Relaxed surfaces of Ga2O3 (P61)

Miller indices refer to the conventional cell with roughly a = 5.5 Å, c = 14.1 Å. A slab's termination, or an adsorbate's site, needn't be the most stable one. Unless it was free, the lattice is the bulk crystal's, which may come from another functional.

A (10-11) slab (36 Ga and 54 O atoms), relaxed in r2SCAN with the first 32 atoms held:
90
Lattice="5.6669 0 0 2.8335 15.2614 0 0 0 27.702" pbc="T T F"
O 4.176 9.195 11.438
O 0.861 4.617 11.617
Ga 3.606 1.903 12.204
O 7.639 12.039 12.23
O 1.773 1.847 12.283
O 4.755 6.888 12.419
Ga 6.567 6.45 12.468
Ga 7.6 14.011 12.671
O 3.746 14.329 12.976
O 4.568 0.652 13.118
Ga 1.606 3.704 13.063
Ga 4.961 8.767 13.136
O 3.51 3.509 13.201
O 6.766 8.231 13.272
Ga 0.706 0.994 13.552
O 5.225 10.633 13.688
Ga 6.803 11.541 13.785
O 1.542 5.46 13.941
O 6.481 13.379 14.096
O 6.109 2.811 14.251
Ga 4.742 13.86 14.445
Ga 4.531 3.59 14.726
O 3.894 8.67 14.662
Ga 2.061 8.667 14.759
O 2.157 10.547 14.946
O 1.491 0.3 15.16
Ga 4.061 10.618 15.174
O 4.125 12.545 15.547
O 4.853 5.238 15.6
Ga 6.592 5.832 15.616
O 7.01 7.617 16.085
O 3.695 3.038 16.264
O 3.871 6.43 6.862
O 4.559 3.342 7.474
O 4.767 13.708 7.468
O 1.893 8.804 7.562
Ga 3.49 7.955 7.772
Ga 6.271 3.326 7.895
O 1.802 2.051 8.04
Ga 2.093 0.103 8.117
O 3.845 0.632 8.349
Ga 4.354 5.4 8.266
O 6.227 4.975 8.643
O 4.07 9.692 8.583
Ga 2.232 10.201 8.644
Ga 3.533 2.52 8.815
O 2.382 12.095 8.963
Ga 3.977 13.025 8.962
O 4.225 6.994 9.32
O 3.147 4.323 9.357
O 3.708 14.91 9.515
Ga 4.827 0.175 9.86
Ga 1.707 5.185 10.101
Ga 4.995 10.145 10.084
O 5.038 12.048 10.126
O 6.825 10.182 10.162
O 4.321 1.912 10.477
Ga 6.913 12.166 10.524
O 1.992 6.82 10.94
O 6.968 14.108 10.874
Ga 3.741 7.422 11
O 4.826 10.429 16.84
Ga 0.824 0.292 16.906
O 4.661 0.289 16.946
Ga 3.74 4.882 17.11
O 1.912 5.311 17.083
Ga 4.831 12.436 17.342
Ga 4.444 2.087 17.698
O 6.616 12.649 17.696
O 4.703 14.354 17.726
Ga 2.174 7.231 17.763
O 0.682 1.977 17.871
O 3.957 6.637 17.929
O 2.329 9.115 18.031
Ga 6.508 14.588 18.294
Ga 3.858 10.037 18.36
O 4.238 3.88 18.622
O 3.684 11.828 18.722
O 3.266 1.27 18.885
Ga 1.884 2.371 19.147
O 6.776 7.289 19.321
Ga 7.615 12.321 19.302
Ga 6.72 9.293 19.41
Ga 4.932 7.088 19.454
O 4.865 8.978 19.487
O 7.436 14.06 19.759
Ga 3.447 4.606 20.132
O 7.149 10.805 20.196
O 1.953 3.665 20.355
O 4.207 6.051 20.747

A (10-10) slab (36 Ga and 54 O atoms), relaxed in r2SCAN:
90
Lattice="5.6669 0 0 0 14.4507 0 0 0 27.7968" pbc="T T F"
O 3.835 2.221 6.851
O 1.985 10.381 7.212
O 1.592 4.673 7.267
O 3.958 7.883 7.291
Ga 2.434 3.166 7.426
O 2.481 13.937 7.509
Ga 3.875 0.658 7.667
Ga 3.566 9.588 7.666
O 4.188 11.558 7.819
Ga 2.361 12.028 7.79
O 1.631 1.936 8.588
O 5.122 14.279 8.651
Ga 0.774 5.252 8.784
O 4.602 5.222 8.878
Ga 4.478 7.327 8.945
Ga 1.321 0.029 8.961
Ga 5.093 12.359 9.151
O 1.241 12.517 9.215
O 0.685 7.083 9.289
O 4.342 9.259 9.415
O 1.761 4.388 10.12
Ga 1.983 2.481 10.393
Ga 3.564 4.929 10.392
O 3.31 6.837 10.419
O 3.811 2.839 10.479
O 2.012 0.471 10.622
Ga 1.715 7.692 10.677
O 4.228 11.947 10.715
Ga 3.758 10.092 10.888
O 1.998 9.554 11.008
O 0.833 2.34 11.911
Ga 4.754 2.909 12.052
Ga 1.135 0.502 12.241
O 4.309 4.738 12.154
O 0.884 7.675 12.329
O 4.747 10.092 12.435
O 5.231 14.048 12.393
Ga 4.973 12.097 12.476
Ga 0.896 9.676 12.561
O 1.108 11.632 12.775
O 4.134 2 13.51
O 2.153 14.371 13.647
Ga 4.059 0.055 13.804
Ga 3.6 5.297 13.754
O 1.77 5.276 13.857
O 3.896 12.501 13.94
Ga 1.608 7.281 13.993
Ga 2.067 12.522 14.043
O 3.514 7.145 14.15
O 1.533 9.226 14.286
O 4.559 4.406 15.022
Ga 4.771 2.45 15.236
Ga 0.694 4.871 15.321
O 0.92 2.867 15.362
O 0.436 6.823 15.403
O 4.783 0.45 15.468
Ga 4.532 7.727 15.556
O 1.358 11.963 15.643
Ga 0.913 10.134 15.745
O 4.833 9.565 15.886
O 3.669 2.329 16.789
Ga 1.909 2.867 16.909
Ga 3.952 0.466 17.12
O 1.439 4.722 17.081
O 3.655 7.697 17.174
O 1.856 10.065 17.318
Ga 3.684 9.707 17.404
Ga 2.103 12.154 17.405
O 2.357 14.062 17.378
O 3.906 11.614 17.677
O 1.324 2.034 18.382
O 4.982 14.308 18.508
Ga 0.574 5.134 18.645
O 4.426 5.291 18.582
Ga 4.346 7.254 18.836
Ga 1.189 0.101 18.852
O 1.065 12.448 18.919
Ga 4.893 12.478 19.012
O 0.544 7.054 19.145
O 4.036 9.161 19.209
O 1.479 4.333 19.978
Ga 3.306 4.803 20.007
Ga 2.101 2.363 20.131
Ga 1.792 7.884 20.13
O 3.186 6.712 20.287
Ga 3.233 10.391 20.37
O 1.709 0.658 20.506
O 4.075 11.898 20.53
O 3.682 3.155 20.585
O 1.832 9.446 20.946

A (11-20) slab (48 Ga and 72 O atoms), relaxed in r2SCAN:
120
Lattice="9.8154 0 0 0 14.4507 0 0 0 24.3895" pbc="T T F"
O 3.7 1.459 6.616
O 9.657 2.388 7.342
Ga 3.748 14.242 7.328
O 6.524 2.987 7.353
O 0.107 7.966 7.355
O 3.519 12.447 7.361
O 6.907 12.213 7.516
O 5.963 6.576 7.553
Ga 4.846 2.204 7.812
O 4.389 4.176 7.783
Ga 6.19 4.826 7.768
O 0.352 11.549 7.754
Ga 0.443 0.825 7.857
Ga 3.059 5.29 7.867
O 3.204 7.102 7.996
Ga 9.769 9.658 7.976
Ga 6.44 10.635 8.106
O 1.882 14.285 8.094
Ga 8.166 2.87 8.234
Ga 1.942 12.383 8.261
O 5.272 0.338 8.351
O 1.388 5.264 8.436
Ga 8.528 12.271 8.411
O 8.884 14.173 8.368
Ga 4.922 7.652 8.524
Ga 1.358 7.403 8.553
O 5.144 9.523 8.63
O 8.13 10.14 8.647
O 7.802 4.684 8.723
O 1.538 9.293 8.991
O 4.563 2.319 9.843
O 8.246 2.032 9.882
Ga 5.155 0.551 10.149
O 2.087 11.956 10.083
Ga 8.38 0.076 10.156
O 1.513 2.888 10.171
Ga 1.277 4.924 10.299
O 8.345 12.55 10.295
Ga 7.958 5.281 10.442
O 1.087 6.851 10.382
O 4.959 7.679 10.379
Ga 1.749 10.167 10.544
Ga 4.999 9.619 10.631
O 5.378 11.576 10.555
O 8.065 7.14 10.757
Ga 3.195 2.877 10.933
Ga 9.697 2.493 11.004
O 9.45 4.437 11.047
O 3.855 14.051 11.031
O 6.67 14.379 11.009
O 0.074 0.501 11.169
Ga 3.644 12.13 11.167
O 2.884 4.727 11.34
Ga 6.799 12.501 11.279
O 6.391 5.274 11.388
Ga 9.676 7.753 11.387
O 3.388 10.121 11.374
O 0.286 9.588 11.494
Ga 6.343 7.276 11.572
O 6.37 9.214 11.872
O 3.446 1.988 12.517
Ga 3.473 0.051 12.817
O 9.529 2.363 12.896
Ga 0.139 0.527 13.002
O 6.427 2.895 13.015
O 6.931 11.952 13.05
O 3.425 12.499 13.002
Ga 3.016 5.276 13.11
Ga 6.172 4.904 13.223
O 9.741 7.727 13.22
O 0.366 11.663 13.342
O 5.961 6.826 13.359
O 3.145 7.154 13.381
Ga 0.118 9.718 13.386
Ga 6.62 10.102 13.457
O 1.75 14.365 13.632
Ga 4.816 2.394 13.758
Ga 8.066 2.942 13.845
O 4.438 4.351 13.835
Ga 1.857 12.506 13.947
O 4.857 0.454 14.01
O 8.728 14.076 14.007
O 1.471 5.324 14.095
Ga 8.539 12.149 14.09
Ga 1.436 7.302 14.233
Ga 4.66 7.776 14.24
O 8.302 10.113 14.219
O 7.728 4.731 14.306
O 1.569 9.257 14.507
O 5.253 9.544 14.546
O 8.277 2.067 15.399
O 1.685 2.915 15.743
O 2.014 11.909 15.666
Ga 8.457 0.177 15.836
O 4.671 2.297 15.759
Ga 4.894 0.427 15.866
Ga 1.287 5.046 15.979
O 0.932 6.947 16.022
O 4.543 7.564 16.039
O 8.428 12.49 15.953
Ga 7.874 5.157 16.129
Ga 1.65 10.095 16.155
Ga 3.375 3.41 16.284
O 7.934 7.06 16.296
Ga 0.046 2.432 16.414
O 6.611 14.327 16.393
Ga 9.373 8.05 16.533
Ga 6.756 12.515 16.523
O 9.463 4.323 16.635
Ga 4.97 9.43 16.577
O 5.427 11.402 16.607
Ga 3.626 12.051 16.621
O 3.853 13.801 16.837
O 2.908 4.988 16.874
O 9.708 0.741 17.035
O 6.297 5.222 17.028
O 0.158 9.613 17.048
O 3.291 10.212 17.036
Ga 6.067 7.017 17.062
O 6.116 8.684 17.773

A (20-21) slab (60 Ga and 90 O atoms), relaxed in r2SCAN with the first 65 atoms held:
150
Lattice="5.6669 0 0 2.8335 29.3152 0 0 0 27.649" pbc="T T F"
O 1.921 9.382 11.231
Ga 3.734 8.957 11.348
O 6.109 20.715 11.267
Ga 2.128 11.35 11.64
Ga 4.531 21.56 11.612
Ga 0.773 4.426 11.808
Ga 3.969 14.192 11.842
O 4.607 4.383 11.895
O 3.933 10.843 11.86
O 2.391 13.281 11.889
O 3.647 16.057 11.857
Ga 1.909 16.587 12.125
Ga 6.592 23.914 12.135
O 4.853 23.325 12.213
O 7.01 25.751 12.315
Ga 4.439 6.34 12.371
O 0.677 6.17 12.538
O 7.157 18.38 12.562
O 4.806 28.685 12.646
Ga 1.933 1.387 12.77
O 1.734 3.336 12.909
O 3.746 1.749 13.02
O 4.375 8.213 12.96
O 4.99 13.395 13.145
O 6.727 11.496 13.162
O 3.695 21.259 13.218
Ga 3.539 3.742 13.284
Ga 4.894 11.509 13.258
Ga 6.894 13.501 13.359
O 6.959 15.463 13.421
O 7.588 23.628 13.65
O 3.276 5.647 13.686
Ga 3.734 23.204 13.767
Ga 1.698 6.492 14.031
Ga 7.795 25.597 14.059
Ga 6.44 18.673 14.228
O 0.814 0.989 14.277
O 4.607 18.63 14.314
O 3.933 25.089 14.279
O 8.058 27.527 14.308
Ga 3.969 28.439 14.261
Ga 4.742 1.519 14.544
O 2.019 8.257 14.632
Ga 3.758 8.846 14.554
O 4.176 10.683 14.734
Ga 4.439 20.587 14.79
O 4.324 3.312 14.981
O 6.343 20.417 14.957
O 1.972 13.616 15.065
Ga 1.933 15.633 15.189
O 1.734 17.583 15.328
O 3.746 15.996 15.439
O 4.375 22.46 15.379
O 0.861 6.19 15.637
O 6.727 25.743 15.582
O 4.99 27.642 15.564
Ga 3.539 17.989 15.703
Ga 4.894 25.756 15.677
O 4.125 0.395 15.841
Ga 6.894 27.748 15.778
O 4.755 8.56 16.069
O 3.276 19.894 16.105
Ga 0.9 8.135 16.186
Ga 4.961 10.529 16.478
Ga 7.365 20.738 16.45
O 1.811 5.23 7.095
Ga 3.561 5.098 7.363
O 4.849 0.191 7.677
O 4.75 3.841 7.673
O 3.675 6.833 7.887
Ga 5.042 1.92 8.065
Ga 1.823 7.162 8.102
O 1.394 8.837 8.14
O 1.13 2.499 8.202
O 6.673 22.266 8.274
Ga 0.781 4.406 8.453
O 4.753 24.752 8.531
Ga 6.341 23.932 8.882
O 6.152 6.206 9.008
Ga 6.862 29.079 9.252
Ga 4.757 7.339 9.354
O 7.316 19.455 9.387
O 6.932 25.804 9.395
Ga 5.094 26.292 9.384
O 5.238 28.215 9.398
O 3.813 1.713 9.515
Ga 0.978 9.855 9.653
Ga 3.374 19.386 9.745
Ga 2.105 2.281 9.788
O 4.911 9.059 9.849
Ga 7.2 21.501 9.833
O 1.281 11.558 9.988
O 4.615 18.232 10.136
O 1.577 4.052 10.161
O 4.866 14.496 10.243
O 3.444 21.156 10.181
Ga 4.925 16.247 10.458
O 6.65 16.907 10.563
O 7.147 23.295 10.55
O 7.897 28.333 10.587
O 3.696 6.918 10.776
Ga 7.858 26.437 10.824
Ga 6.327 18.81 10.879
O 4.024 26.509 10.897
Ga 4.105 28.513 10.932
O 1.335 1.162 10.976
O 5.151 12.436 16.459
Ga 6.649 13.449 16.605
Ga 3.673 3.628 16.69
O 6.445 15.273 16.662
O 1.844 3.586 16.79
O 1.076 9.962 16.807
O 7.541 22.662 16.934
Ga 3.626 23.118 16.887
Ga 4.704 15.877 17.089
O 4.115 24.938 17.142
Ga 1.616 5.504 17.203
O 4.418 17.641 17.289
O 3.526 5.426 17.376
O 7.673 27.812 17.452
Ga 4.827 0.636 17.6
O 4.702 2.552 17.711
Ga 3.842 12.88 17.719
O 1.345 7.369 17.859
O 1.993 12.574 17.892
O 0.934 0.826 17.98
O 3.905 10.857 18.003
O 6.569 20.533 18.096
Ga 2.069 10.721 18.183
O 4.208 14.524 18.215
Ga 0.823 2.922 18.263
Ga 6.352 22.248 18.389
O 6.085 4.87 18.502
Ga 4.74 6.062 18.547
O 4.594 22.85 18.473
Ga 4.943 24.705 18.849
O 5.249 26.591 18.945
Ga 6.666 27.742 18.952
O 3.659 0.224 19.065
Ga 6.255 8.411 19.208
O 6.631 23.934 19.44
Ga 1.927 0.812 19.585
O 4.767 7.497 19.576
O 1.389 9.889 19.651
O 1.708 2.575 19.814
Ga 7.841 25.002 20.096
O 7.74 26.818 20.19
Ga 3.942 27.139 20.17
O 3.92 25.058 20.428
O 4.387 28.725 20.729
